Relaxed crystal structures

Sn2Si5O12 (I-42m), relaxed in r2SCAN:
{"group": "I-42m", "cell": {"a": 6.802, "c": 15.512}, "sites": [["Sn", "4e", 0, 0, 0.242], ["Si", "2b", 0, 0, 0.5], ["Si", "8i", 0.1921, 0.1921, 0.0525], ["O", "8i", 0.1486, 0.1486, 0.1524], ["O", "8i", 0.3606, 0.3606, 0.0571], ["O", "8f", 0.2719, 0, 0]]}

Pb5Tc2O12 (Cmcm), relaxed in r2SCAN:
{"group": "Cmcm", "cell": {"a": 22.242, "b": 12.138, "c": 5.742}, "sites": [["Pb", "4c", 0, 0.1002, 0.25], ["Pb", "8g", 0.1226, -0.101, 0.25], ["Pb", "8g", 0.2455, 0.0982, 0.25], ["Tc", "8g", 0.3734, -0.1534, 0.25], ["O", "8e", 0.0633, 0, 0], ["O", "8e", 0.1929, 0, 0], ["O", "8g", 0.3085, -0.0718, 0.25], ["O", "8g", 0.351, -0.2915, 0.25], ["O", "16h", 0.4146, -0.1309, 0.0084]]}

Pb5Tc2O12 (C2/c), relaxed in r2SCAN:
{"group": "C2/c", "cell": {"a": 22.272, "b": 12.156, "c": 5.726, "beta": 90.04}, "sites": [["Pb", "4e", 0, 0.1005, 0.25], ["Pb", "8f", 0.1222, 0.1009, 0.7476], ["Pb", "8f", 0.2446, 0.0989, 0.2504], ["Tc", "8f", 0.1283, 0.3503, 0.2172], ["O", "8f", 0.0631, 0.0007, 0.9982], ["O", "8f", 0.0697, 0.3789, 0.392], ["O", "8f", 0.1103, 0.3716, 0.9334], ["O", "8f", 0.1467, 0.2114, 0.2479], ["O", "8f", 0.1921, 0.0007, 0.9955], ["O", "8f", 0.1918, 0.4282, 0.2903]]}

K5Mn2O8(O2)2 (P-1), relaxed in r2SCAN:
{"group": "P-1", "cell": {"a": 6.019, "b": 7.158, "c": 9.855, "alpha": 65.71, "beta": 70.15, "gamma": 108.21}, "sites": [["K", "1b", 0, 0, 0.5], ["K", "2i", 0.5571, 0.7765, -0.0076], ["K", "2i", -0.2519, 0.4959, 0.324], ["Mn", "2i", -0.208, 0.1185, 0.2052], ["O", "2i", 0.066, 0.3215, 0.1739], ["O", "2i", -0.1461, 0.1397, 0.0225], ["O", "2i", -0.4657, 0.1613, 0.2707], ["O", "2i", -0.2762, -0.1437, 0.3529], ["O", "2i", 0.2175, 0.6995, 0.3166], ["O", "2i", 0.2379, 0.516, 0.3759]]}

Rb5Mn2O8(O2)2 (P-1), relaxed in r2SCAN:
{"group": "P-1", "cell": {"a": 6.244, "b": 7.481, "c": 10.259, "alpha": 65.08, "beta": 70.69, "gamma": 108.5}, "sites": [["Rb", "1b", 0, 0, 0.5], ["Rb", "2i", 0.5656, 0.7828, -0.0101], ["Rb", "2i", -0.2553, 0.4854, 0.3283], ["Mn", "2i", -0.2051, 0.1172, 0.2042], ["O", "2i", 0.055, 0.3164, 0.1751], ["O", "2i", -0.144, 0.1448, 0.0264], ["O", "2i", -0.4611, 0.1456, 0.2734], ["O", "2i", -0.2609, -0.1345, 0.342], ["O", "2i", 0.2221, 0.6962, 0.3233], ["O", "2i", 0.2264, 0.5116, 0.3795]]}

K5V2O6(O2)3 (P1), relaxed in r2SCAN:
{"group": "P1", "cell": {"a": 9.166, "b": 5.338, "c": 7.234, "alpha": 68.06, "beta": 83.07, "gamma": 72.98}, "sites": [["K", "1a", 0.217, 0.253, 0.377], ["K", "1a", -0.2625, -0.0303, 0.4229], ["K", "1a", 0.1835, 0.6033, -0.2975], ["K", "1a", -0.3179, 0.3432, -0.2707], ["K", "1a", 0.4575, -0.2231, 0.0306], ["V", "1a", 0.0691, 0.0265, 0.0703], ["V", "1a", -0.1578, 0.6456, 0.0609], ["O", "1a", 0.0191, 0.3841, 0.0596], ["O", "1a", -0.1072, 0.9379, 0.0786], ["O", "1a", 0.1732, -0.1763, 0.2703], ["O", "1a", 0.1723, 0.0014, -0.1249], ["O", "1a", -0.2727, 0.5376, 0.2463], ["O", "1a", -0.2493, 0.7479, -0.1476], ["O", "1a", 0.3844, 0.3223, 0.0143], ["O", "1a", 0.5245, 0.2133, 0.0894], ["O", "1a", 0.4614, -0.1068, 0.5935], ["O", "1a", 0.4608, 0.1436, 0.5944], ["O", "1a", -0.0475, 0.1644, 0.5605], ["O", "1a", -0.0477, 0.4148, 0.5592]]}

Rb5Mn2O8(O2)2 (C2/m), relaxed in r2SCAN:
{"group": "C2/m", "cell": {"a": 10.827, "b": 6.043, "c": 13.612, "beta": 128.75}, "sites": [["Rb", "2a", 0, 0, 0], ["Rb", "4i", -0.2491, 0, 0.1301], ["Rb", "4i", 0.2528, 0, 0.3806], ["Mn", "4i", 0.4865, 0, 0.2205], ["O", "4i", 0.648, 0, 0.3648], ["O", "4i", 0.3224, 0, 0.203], ["O", "8j", 0.4854, 0.2201, 0.1476], ["O", "8j", -0.0142, 0.1044, 0.3997]]}

Rb5Mn2O8(O2)2 (P21/m), relaxed in r2SCAN:
{"group": "P2_1/m", "cell": {"a": 10.348, "b": 8.297, "c": 10.426, "beta": 118.21}, "sites": [["Rb", "4f", 0.6984, 0.0036, 0.3815], ["Rb", "2e", 0.9652, 0.25, 0.2265], ["Rb", "2e", 0.3193, 0.25, 0.009], ["Rb", "2e", 0.7271, 0.25, 0.7471], ["Mn", "2e", 0.3558, 0.25, 0.3667], ["Mn", "2e", 0.0412, 0.25, 0.6485], ["O", "2e", 0.482, 0.25, 0.3136], ["O", "2e", 0.4366, 0.25, 0.5454], ["O", "4f", 0.2503, 0.0912, 0.3037], ["O", "2e", 0.8618, 0.25, 0.5705], ["O", "2e", 0.0972, 0.25, 0.5256], ["O", "4f", 0.108, 0.0894, 0.7503], ["O", "4f", 0.6264, 0.1321, 1.0738], ["O", "4f", 0.6535, 0.1198, 0.9682]]}

Rb5Mn2O8(O2)2 (P-1), relaxed in r2SCAN:
{"group": "P-1", "cell": {"a": 5.979, "b": 6.994, "c": 10.793, "alpha": 60.85, "beta": 68.86, "gamma": 100.71}, "sites": [["Rb", "1b", 0, 0, 0.5], ["Rb", "2i", 0.5539, 0.7402, 0.0143], ["Rb", "2i", -0.2272, 0.5683, 0.2981], ["Mn", "2i", -0.2421, 0.1369, 0.2179], ["O", "2i", 0.0326, 0.3143, 0.1822], ["O", "2i", -0.1794, 0.0956, 0.073], ["O", "2i", -0.4486, 0.2626, 0.2203], ["O", "2i", -0.3638, -0.1258, 0.3959], ["O", "2i", 0.1523, 0.7099, 0.3786], ["O", "2i", 0.1964, 0.5342, 0.3896]]}
